Relaxed point defects in Sr4Ti3Nb2O15 (R-3m)

Each is one defect in a periodic cell, named by the atoms that it adds and removes. Nearby atoms may have rearranged, and its site needn't be the most stable one. Unless it was free, the lattice is the bulk crystal's, which may come from another functional.

Nb in place of one O atom (Nb7O44Sr12Ti9, charge +5), loosely relaxed in r2SCAN:
72
Lattice="0 -9.6141 0 -8.3261 -4.8071 0 0 3.2047 -11.3637" pbc="T T T"
Ti -5.509 -6.381 -11.284
Ti -0.017 -6.38 -11.259
Ti -2.796 -1.587 -11.339
O -6.949 -7.168 -10.263
O -6.966 -2.491 -10.289
O -1.385 -2.429 -10.336
O -8.281 -9.631 -10.19
Sr -5.569 -9.576 -10.238
O -4.154 -7.226 -10.247
O -1.378 -7.199 -10.191
Sr -8.317 -4.77 -10.224
O -5.505 -4.819 -10.231
Sr -2.767 -4.765 -10.245
O -4.153 -2.388 -10.227
O -2.697 0.007 -10.231
Ti -2.798 -8.014 -9.065
Ti -8.319 -7.926 -9.099
Ti -5.505 -3.123 -9.063
O -4.171 -8.81 -8.051
O -2.859 -6.317 -8.075
Sr -2.777 -1.55 -8.073
O -5.639 -1.528 -8.142
O -0.15 -1.529 -8.116
Sr -8.287 -11.159 -8.024
O -6.905 -8.685 -7.965
Sr -5.523 -6.381 -8.024
O -6.9 -4.067 -7.974
O -1.38 -3.969 -8.019
O -4.1 -3.87 -7.937
O -1.369 0.856 -7.882
Nb -2.724 -4.818 -6.875
Nb -5.586 -9.566 -6.793
Nb -8.272 -4.737 -6.85
O -7.033 -6.125 -5.884
O -1.334 -5.841 -5.885
O -4.033 -0.979 -5.885
O -6.924 -10.509 -5.763
O -4.192 -5.487 -5.65
O -5.533 -8.182 -5.478
O -8.178 -3.398 -5.457
O -1.147 -1.064 -5.52
O -2.216 -3.35 -5.413
Nb -0.201 -2.795 -5.039
Nb -0.026 -6.471 -4.559
Nb -5.483 -6.303 -4.537
Nb -2.905 -1.569 -4.517
O -0.142 -4.466 -3.772
O -7.28 -7.06 -3.556
O -5.715 -4.8 -3.374
O -2.671 -9.714 -3.327
Sr -5.57 -9.593 -3.282
O -4.338 -7.205 -3.277
O -1.395 -7.07 -3.297
Sr -2.834 -4.867 -3.314
O -4.017 -2.507 -3.299
O -6.973 -11.784 -3.235
Sr -0.033 0.141 -3.206
Ti -2.795 -7.98 -2.148
Ti -5.594 -3.166 -2.143
Ti -0.019 -3.191 -2.111
O -1.477 -4.005 -1.3
O -6.949 -8.794 -1.239
O -4.167 -8.843 -1.154
O -0.152 -1.59 -1.206
O -5.515 -11.218 -1.105
O -1.42 -8.738 -1.082
O -2.863 -6.412 -1.13
O -6.971 -3.981 -1.119
O -4.227 -4.027 -1.094
Sr -5.544 -6.354 -1.03
Sr -0.004 -6.434 -1.021
Sr -2.822 -1.56 -0.996

Nb in place of one O atom (Nb7O44Sr12Ti9, charge +7), loosely relaxed in r2SCAN:
72
Lattice="0 -9.6141 0 -8.3261 -4.8071 0 0 3.2047 -11.3637" pbc="T T T"
Ti -8.28 -11.179 -11.264
Ti -5.43 -6.408 -11.313
O -1.32 -2.381 -10.379
Sr -5.507 -9.582 -10.307
O -4.117 -7.199 -10.265
Sr -8.303 -4.768 -10.255
Sr -2.758 -4.769 -10.275
O -6.958 -2.47 -10.308
O -1.367 -7.25 -10.151
O -5.537 -4.785 -10.195
O -4.149 -2.372 -10.199
O -2.747 0.002 -10.215
O -8.242 -9.643 -10.095
O -6.886 -7.25 -10.098
Ti -2.76 -7.977 -9.082
Ti -5.502 -3.172 -9.091
Ti -0.066 -3.09 -9.148
O -5.766 -1.376 -8.154
Sr -5.496 -6.282 -8.052
O -2.871 -6.295 -8.082
O -1.588 -3.894 -8.133
Sr -2.822 -1.564 -8.137
O -0.244 -1.508 -8.086
O -4.436 -8.643 -8.016
Sr -0.009 -6.413 -8.03
O -7.051 -3.973 -7.981
O -4.255 -3.835 -7.858
O -1.554 0.802 -7.793
O -7.411 -8.585 -7.259
Nb -2.715 -4.798 -6.863
Nb -0.018 0.049 -6.859
Nb -5.613 -9.59 -6.835
O -6.925 -6.069 -5.978
O -1.281 -5.765 -5.913
O -4.016 -0.774 -5.854
O -6.816 -10.745 -5.687
O -4.165 -5.56 -5.642
Nb -8.1 -7.793 -5.435
O -2.144 -3.331 -5.43
O -0.939 -1.267 -5.353
O -0.024 1.364 -5.425
O -5.945 -8.251 -5.283
Nb -8.282 -11.314 -4.612
Nb -2.871 -1.556 -4.623
Nb -5.46 -6.333 -4.509
O -0.053 -4.364 -3.936
O -7.388 -6.985 -3.64
Sr -2.803 -4.865 -3.37
O -3.968 -2.488 -3.382
O -2.559 -9.782 -3.349
Sr -5.473 -9.671 -3.277
O -4.293 -7.274 -3.316
O -5.67 -4.842 -3.334
O -6.973 -11.836 -3.204
O -1.379 -7.023 -3.243
Sr -8.318 -4.682 -3.216
Ti -2.707 -7.945 -2.182
Ti -5.582 -3.176 -2.183
Ti -8.246 -8.012 -2.144
O -1.447 -3.985 -1.39
O -6.946 -8.836 -1.225
O -0.086 -1.611 -1.221
O -5.499 -11.222 -1.098
O -4.167 -8.843 -1.135
O -1.404 -8.747 -1.053
O -2.868 -6.412 -1.111
O -6.933 -3.969 -1.087
O -4.186 -4.011 -1.121
Sr -8.291 -11.25 -1.036
Sr -5.501 -6.373 -1.028
Sr -2.767 -1.55 -1.028
Ti -2.802 -4.763 -0.034

Nb in place of one O atom (Nb7O44Sr12Ti9, charge +6, atomic moments summing to 0.9 μB), loosely relaxed in r2SCAN:
72
Lattice="0 -9.6141 0 -8.3261 -4.8071 0 0 3.2047 -11.3637" pbc="T T T"
Ti -8.321 -11.189 -11.266
Ti -5.473 -6.383 -11.281
O -1.387 -2.41 -10.351
Sr -5.568 -9.571 -10.264
Sr -2.751 -4.76 -10.259
O -6.961 -2.464 -10.281
O -8.289 -9.624 -10.189
O -6.954 -7.155 -10.246
O -4.164 -7.229 -10.234
O -1.382 -7.215 -10.173
Sr -8.319 -4.76 -10.221
O -5.509 -4.802 -10.206
O -4.15 -2.385 -10.22
O -2.739 0.006 -10.209
Ti -2.776 -7.997 -9.052
Ti -5.489 -3.136 -9.062
Ti -0.022 -3.099 -9.14
O -2.853 -6.29 -8.086
O -5.624 -1.476 -8.132
Sr -2.809 -1.545 -8.097
O -0.203 -1.544 -8.072
Sr -8.315 -11.183 -8.041
O -4.229 -8.724 -7.962
Sr -5.511 -6.33 -8.049
O -6.967 -4.013 -7.978
O -1.413 -3.956 -8.025
O -6.976 -8.668 -7.935
O -4.141 -3.852 -7.901
O -1.434 0.826 -7.856
Nb -5.641 -9.548 -6.854
Nb -2.708 -4.815 -6.853
Nb -8.289 -4.746 -6.835
O -6.96 -6.058 -5.953
O -6.989 -10.607 -5.853
O -1.363 -5.814 -5.849
O -4.073 -0.833 -5.787
O -4.187 -5.561 -5.66
O -6.023 -8.252 -5.36
O -8.27 -3.42 -5.442
O -2.134 -3.322 -5.381
O -1.015 -1.154 -5.348
Nb -8.264 -7.702 -5.213
Nb -8.314 -11.283 -4.572
Nb -2.89 -1.558 -4.581
Nb -5.49 -6.326 -4.531
O -0.049 -4.457 -3.79
O -7.38 -6.964 -3.555
O -5.657 -4.846 -3.352
O -6.946 -11.818 -3.263
O -2.612 -9.77 -3.312
Sr -5.521 -9.634 -3.276
O -4.33 -7.294 -3.346
O -1.378 -7.061 -3.272
Sr -2.805 -4.882 -3.347
O -3.958 -2.51 -3.328
Sr -0.016 0.148 -3.218
Ti -2.757 -7.98 -2.165
Ti -5.572 -3.169 -2.154
Ti -8.279 -8.018 -2.11
O -1.457 -3.998 -1.337
O -6.932 -8.786 -1.221
O -2.887 -6.408 -1.15
O -0.135 -1.605 -1.193
O -5.513 -11.217 -1.116
O -4.161 -8.843 -1.141
O -1.413 -8.742 -1.075
O -6.949 -3.979 -1.122
O -4.209 -4.013 -1.1
Sr -8.319 -11.247 -1.036
Sr -5.524 -6.358 -1.019
Sr -2.804 -1.56 -1
Ti -2.803 -4.776 0

Nb in place of one Sr atom (Nb7O45Sr11Ti9, charge +3), loosely relaxed in r2SCAN:
72
Lattice="0 -9.6141 0 -8.3261 -4.8071 0 0 3.2047 -11.3637" pbc="T T T"
Ti -8.315 -1.693 -11.362
Ti -2.895 -1.491 -11.29
O -8.23 -9.271 -10.709
O -1.382 -2.52 -10.376
O -2.546 0.072 -10.377
Sr -5.643 -9.582 -10.279
Sr -8.284 -4.833 -10.263
O -5.467 -4.709 -10.299
O -4.154 -7.23 -10.242
O -6.913 -7.039 -10.182
O -1.389 -6.969 -10.215
Sr -2.93 -4.904 -10.18
O -6.991 -2.305 -10.178
O -4.176 -2.211 -10.219
Ti -2.824 -7.98 -9.094
Ti -5.592 -3.227 -9.029
Ti -0.001 -3.188 -9.012
O -1.351 -4.186 -8.16
O -6.913 -8.869 -8.143
O -4.153 -8.932 -8.133
O -6.948 -4.085 -8.065
O -4.087 -3.977 -8.061
O -0.147 -1.608 -8.094
O -1.331 0.841 -8.067
Sr -5.596 -6.401 -7.98
O -2.853 -6.437 -8.017
O -5.568 -1.621 -8.006
Sr -8.315 -11.251 -7.927
Sr -2.824 -1.627 -7.937
Nb -5.522 -9.635 -6.801
Nb -2.784 -4.86 -6.815
Nb -0.095 0.04 -6.78
O -6.914 -5.647 -5.781
O -6.921 -10.521 -5.739
O -5.572 -8.057 -5.664
O -4.152 -5.656 -5.735
O -2.734 -3.246 -5.671
O -1.339 -0.9 -5.684
O -4.097 -0.802 -5.713
O -0.079 -8.067 -5.57
O -1.402 -5.675 -5.648
Nb -5.612 -6.342 -4.567
Nb -8.294 -11.155 -4.493
Nb -2.784 -1.68 -4.517
O -8.067 -9.461 -3.552
Sr -5.542 -9.629 -3.384
O -2.55 -9.586 -3.398
O -5.428 -4.764 -3.442
Sr -2.813 -4.808 -3.41
O -6.972 -12.044 -3.301
O -4.161 -7.186 -3.314
O -6.954 -7.02 -3.266
Sr -8.301 -4.792 -3.347
O -4.176 -2.229 -3.313
O -1.489 -2.524 -3.196
O -1.28 -6.828 -2.964
Ti -2.867 -8.098 -2.372
Ti -8.272 -8.071 -2.327
Ti -5.633 -3.195 -2.24
O -4.044 -8.926 -1.206
O -6.795 -8.708 -1.189
O -1.217 -8.594 -1.216
O -1.083 -4.587 -1.231
O -6.782 -4.218 -1.198
O -3.973 -3.992 -1.244
O -5.569 -11.272 -1.062
Sr -5.535 -6.441 -1.085
Sr -2.83 -1.574 -1.096
O -0.15 -1.652 -1.032
O -2.771 -6.585 -0.894
Nb -0.819 -6.595 -0.798
Ti -5.645 -9.652 -0.015

One interstitial Sr atom (Nb14O105Sr29Ti21, charge +2), relaxed in r2SCAN:
169
Lattice="-2.7754 -8.0118 11.3637 -8.3261 -1.6024 -11.3637 5.5507 -6.4094 -11.3637" pbc="T T T"
Sr -2.794 -8.003 -19.377
O -4.156 -7.219 -17.072
O -4.153 -12.016 -17.021
O -2.688 -9.615 -17.045
O -1.344 -7.291 -17.048
O -5.542 -4.81 -17.042
Nb -2.83 -7.98 -15.887
O -1.365 -8.821 -14.755
Sr -2.788 -11.225 -14.712
O -4.126 -8.814 -14.67
Sr -5.574 -6.385 -14.711
O -2.762 -6.432 -14.678
Sr -0.005 -6.389 -14.713
Ti -5.554 -9.625 -13.606
Ti -0.002 -9.609 -13.589
Ti -2.777 -4.79 -13.611
O -2.777 -12.821 -12.481
O -4.165 -10.42 -12.48
O -1.392 -10.42 -12.505
O -5.544 -8.009 -12.491
O -0.005 -8.003 -12.502
O -6.934 -5.601 -12.481
O -4.165 -5.608 -12.489
O -1.392 -5.604 -12.483
O 1.384 -5.602 -12.482
Sr -5.553 -3.202 -12.459
Sr -5.549 -12.822 -12.447
Sr -2.776 -8.009 -12.445
Sr 2.772 -8.008 -12.448
Ti -2.781 -11.228 -11.359
Ti -5.546 -6.416 -11.366
Ti -0.009 -6.393 -11.358
Ti 5.534 -6.408 -11.368
Sr -5.546 -9.614 -10.28
Sr -0.001 -9.611 -10.268
Sr -2.78 -4.804 -10.281
O -5.555 -14.419 -10.248
O -4.158 -12.02 -10.232
O -1.389 -12.014 -10.24
O -2.766 -9.613 -10.248
O -6.937 -7.21 -10.246
O -4.161 -7.209 -10.244
O -1.387 -7.205 -10.24
O 1.38 -7.213 -10.247
O 4.156 -7.206 -10.245
O -5.547 -4.811 -10.225
O -0.006 -4.804 -10.235
O -6.95 -2.404 -10.222
Ti -5.567 -12.821 -9.118
Ti -2.775 -8.022 -9.116
Ti 2.762 -8.002 -9.116
Ti -5.556 -3.199 -9.136
O -6.969 -13.63 -8.061
O -4.153 -13.649 -8.051
O -1.408 -13.644 -8.055
O -6.917 -8.83 -8.058
O -4.181 -8.833 -8.061
O -1.366 -8.816 -8.051
O 1.371 -8.828 -8.053
O 4.194 -8.813 -8.054
O -8.308 -6.383 -8.052
O -2.787 -6.382 -8.051
O 2.763 -6.384 -8.056
O -1.422 -3.999 -8.054
O 1.396 -4.011 -8.05
O -5.549 -11.204 -8.049
Sr -2.769 -11.184 -8.016
O -0.007 -11.194 -8.05
Sr -5.55 -6.422 -8.014
Sr 0.019 -6.427 -8.016
O -6.915 -3.997 -7.971
O -4.181 -3.989 -7.974
O -5.553 -1.624 -7.976
Nb -2.781 -14.357 -6.838
Nb -5.551 -9.634 -6.844
Nb 0 -9.611 -6.827
Nb -8.378 -4.836 -6.839
Nb -2.725 -4.832 -6.841
Nb 2.751 -4.793 -6.844
O -2.781 -12.829 -5.653
O -6.939 -10.405 -5.681
O -4.163 -10.417 -5.684
O -1.388 -10.423 -5.685
O 1.395 -10.409 -5.684
O -5.543 -8.002 -5.704
O -0.007 -8.007 -5.682
O -1.395 -5.601 -5.658
O 1.387 -5.607 -5.682
O -6.896 -5.535 -5.679
O -4.21 -5.529 -5.687
Sr -5.552 -3.202 -5.681
O -2.862 -3.206 -5.674
O -4.208 -0.879 -5.687
Nb -8.325 -11.214 -4.537
Nb -2.776 -11.186 -4.519
Nb 2.755 -11.225 -4.52
Nb -5.549 -6.465 -4.523
Nb 0.019 -6.417 -4.52
Nb -2.727 -1.567 -4.526
Sr 0.002 -9.609 -3.359
O -5.548 -4.781 -3.391
Sr -2.761 -4.807 -3.35
O -4.182 -2.41 -3.387
O -0.023 -14.441 -3.316
O -6.959 -12.008 -3.314
O -4.145 -11.992 -3.302
O -1.409 -11.993 -3.306
O 1.402 -12.01 -3.309
O -8.321 -9.632 -3.316
Sr -5.558 -9.638 -3.349
O -2.778 -9.621 -3.316
O 2.77 -9.638 -3.308
O -9.74 -7.204 -3.305
O -6.918 -7.185 -3.308
O -4.173 -7.177 -3.312
O -1.357 -7.197 -3.301
O 1.38 -7.197 -3.312
O 0.009 -4.825 -3.309
O -1.416 -2.391 -3.311
O 1.406 -2.383 -3.31
Ti 0.011 -3.205 -2.251
Ti -0.012 -12.805 -2.246
Ti -8.338 -8.019 -2.249
Ti -2.762 -8.002 -2.243
O 1.384 -13.624 -1.13
O -5.56 -11.213 -1.116
Sr -2.78 -11.21 -1.083
O 0.002 -11.213 -1.12
O -9.712 -8.822 -1.116
O -6.939 -8.813 -1.124
O -4.168 -8.807 -1.13
O -1.389 -8.815 -1.122
O 1.386 -8.81 -1.122
Sr -5.551 -6.405 -1.082
O -2.773 -6.406 -1.116
Sr 0.004 -6.402 -1.084
O -4.157 -4.002 -1.139
O -1.385 -4.002 -1.122
O -0.001 -1.599 -1.121
Ti -5.548 -9.6 -0.004
Ti 0 -9.611 -0.001
Ti -2.763 -4.8 0.003
Sr -0.006 -12.818 1.083
O -6.938 -10.406 1.138
O -4.164 -10.407 1.117
O -1.386 -10.413 1.121
O 1.388 -10.408 1.122
Sr -8.328 -8.01 1.082
O -5.55 -8.006 1.118
Sr -2.777 -8.003 1.083
O -0.004 -8.01 1.12
O -4.166 -5.597 1.117
O -1.386 -5.598 1.128
O -2.775 -3.202 1.122
Sr -0.001 -3.202 1.082
Ti -2.776 -11.196 2.244
Ti -5.539 -6.399 2.249
Ti 0.009 -6.417 2.244
Sr -5.543 -9.599 3.349
O -2.771 -9.583 3.306
O -4.138 -7.212 3.306
O -1.403 -7.213 3.309
Sr -2.804 -4.813 3.348
Sr 0 -9.612 3.358
Nb -2.756 -7.997 4.521
O -4.177 -8.811 5.654
O -1.396 -8.817 5.683
O -2.776 -6.408 5.683
Sr -2.749 -8.001 8.015

Ti in place of one Nb atom (Nb13O105Sr28Ti22, charge -1), loosely relaxed in r2SCAN:
168
Lattice="-2.7754 -8.0118 11.3637 -8.3261 -1.6024 -11.3637 5.5507 -6.4094 -11.3637" pbc="T T T"
Sr -2.781 -8.015 -19.324
O -2.777 -9.588 -17.026
O -4.143 -7.226 -17.025
O -1.413 -7.224 -17.023
Ti -2.782 -8.015 -15.852
Sr -2.776 -11.171 -14.726
O -4.125 -8.791 -14.684
O -1.427 -8.79 -14.686
O -2.778 -6.454 -14.687
Sr -5.514 -6.433 -14.726
Sr -0.045 -6.434 -14.726
Ti -5.522 -9.596 -13.646
Ti -0.037 -9.598 -13.649
Ti -2.777 -4.846 -13.649
O -2.78 -12.82 -12.479
O -4.163 -10.417 -12.486
O -1.395 -10.416 -12.487
O -5.549 -8.011 -12.486
Sr -2.778 -8.013 -12.462
O -0.005 -8.012 -12.483
O -6.94 -5.612 -12.481
O -4.166 -5.614 -12.487
O -1.39 -5.616 -12.487
O 1.385 -5.612 -12.482
Sr -5.554 -12.811 -12.448
Sr 2.766 -8.019 -12.449
Sr -5.544 -3.208 -12.449
Ti -2.777 -11.218 -11.359
Ti -5.554 -6.411 -11.359
Ti -0.003 -6.41 -11.359
Ti 5.548 -6.411 -11.358
Sr -5.559 -9.613 -10.28
Sr -0.002 -9.624 -10.281
Sr -2.773 -4.806 -10.282
O -5.551 -14.422 -10.241
O -4.166 -12.017 -10.237
O -1.39 -12.012 -10.242
O -2.775 -9.616 -10.238
O -6.937 -7.213 -10.24
O -4.167 -7.211 -10.236
O -1.39 -7.209 -10.235
O 1.384 -7.211 -10.237
O 4.16 -7.209 -10.239
O -5.552 -4.808 -10.24
O -0.006 -4.81 -10.243
O -6.942 -2.405 -10.24
Ti -5.552 -12.824 -9.104
Ti -2.778 -8.014 -9.104
Ti 2.775 -8.011 -9.104
Ti -5.558 -3.206 -9.105
O -6.964 -13.636 -8.055
O -4.147 -13.638 -8.051
O -1.421 -13.639 -8.058
O -4.187 -8.832 -8.051
O 4.181 -8.825 -8.051
O -8.33 -6.381 -8.051
O -6.966 -4.02 -8.055
O -1.413 -4.025 -8.05
O 1.411 -4.025 -8.053
O -5.555 -11.202 -8.044
Sr -2.775 -11.241 -7.996
O -0.006 -11.195 -8.044
O -6.92 -8.826 -8.046
O -1.369 -8.824 -8.048
O 1.367 -8.825 -8.05
Sr -5.574 -6.404 -7.997
O -2.783 -6.39 -8.045
Sr 0.015 -6.398 -7.997
O 2.775 -6.389 -8.049
O -4.151 -4.018 -8.047
O -5.557 -1.583 -8.049
Nb -2.843 -14.461 -6.782
Nb -5.554 -9.618 -6.828
Nb -0.001 -9.616 -6.828
Nb -2.78 -4.808 -6.827
Nb 2.835 -4.844 -6.783
Nb -8.33 -4.738 -6.783
O -1.385 -15.217 -5.683
O -2.768 -12.819 -5.684
O -6.94 -10.419 -5.677
O -4.164 -10.42 -5.678
O -1.388 -10.412 -5.675
O 1.387 -10.416 -5.678
O -5.551 -8.016 -5.676
O 0.001 -8.01 -5.679
O -6.945 -5.615 -5.682
O -4.171 -5.608 -5.679
O -1.395 -5.61 -5.675
O 1.381 -5.602 -5.684
O -2.78 -3.205 -5.678
O 2.766 -3.206 -5.681
Nb -8.332 -11.22 -4.531
Nb -2.772 -11.223 -4.53
Nb 2.778 -11.218 -4.53
Nb -5.559 -6.412 -4.53
Nb 0.001 -6.404 -4.531
Nb -2.78 -1.598 -4.531
O 0.004 -14.443 -3.309
O -6.961 -12.012 -3.311
O -4.14 -12.011 -3.307
O -1.406 -12.002 -3.307
O 1.408 -12.003 -3.303
O -8.325 -9.637 -3.309
Sr -5.553 -9.626 -3.347
O -2.78 -9.638 -3.31
Sr 0.008 -9.609 -3.349
O 2.779 -9.634 -3.313
O -9.737 -7.203 -3.307
O -6.917 -7.201 -3.304
O -4.184 -7.195 -3.308
O -1.365 -7.2 -3.305
O 1.37 -7.194 -3.31
O -5.557 -4.828 -3.313
Sr -2.787 -4.801 -3.348
O -0.005 -4.828 -3.31
O -4.146 -2.387 -3.306
O -1.411 -2.393 -3.306
O 1.405 -2.387 -3.303
Ti -0.004 -12.817 -2.25
Ti -2.777 -8.013 -2.257
Ti -0.005 -3.208 -2.25
Ti -8.325 -8.013 -2.249
O 1.387 -13.623 -1.12
O -5.554 -11.218 -1.122
Sr -2.779 -11.217 -1.074
O -0.005 -11.218 -1.117
O -9.718 -8.817 -1.121
O -6.941 -8.815 -1.118
O -4.165 -8.815 -1.124
O -1.39 -8.815 -1.123
O 1.385 -8.815 -1.125
Sr -5.552 -6.409 -1.074
O -2.778 -6.412 -1.121
Sr -0.002 -6.411 -1.074
O -4.164 -4.007 -1.123
O -1.388 -4.01 -1.119
O -0.004 -1.603 -1.118
Ti -5.541 -9.633 0.002
Ti 0.007 -9.597 0.003
Ti -2.8 -4.81 0.002
Sr -0.002 -12.814 1.099
O -6.943 -10.415 1.129
O -4.168 -10.414 1.128
O -1.391 -10.413 1.126
O 1.386 -10.417 1.128
Sr -8.324 -8.019 1.098
O -5.55 -8.013 1.123
Sr -2.779 -8.014 1.089
O -0.002 -8.015 1.126
O -4.161 -5.607 1.13
O -1.39 -5.609 1.125
O -2.775 -3.203 1.126
Sr -0.01 -3.21 1.098
Ti -2.748 -11.23 2.283
Ti -5.581 -6.433 2.284
Ti -0.009 -6.379 2.283
O -2.776 -9.593 3.321
O -4.147 -7.229 3.319
O -1.416 -7.224 3.314
Sr -5.565 -9.61 3.359
Sr -0.005 -9.627 3.359
Sr -2.769 -4.804 3.359
Nb -2.779 -8.013 4.537
O -4.161 -8.817 5.69
O -1.389 -8.811 5.687
O -2.78 -6.411 5.688
O -1.387 -4.011 5.683
Sr -2.777 -8.012 8.014
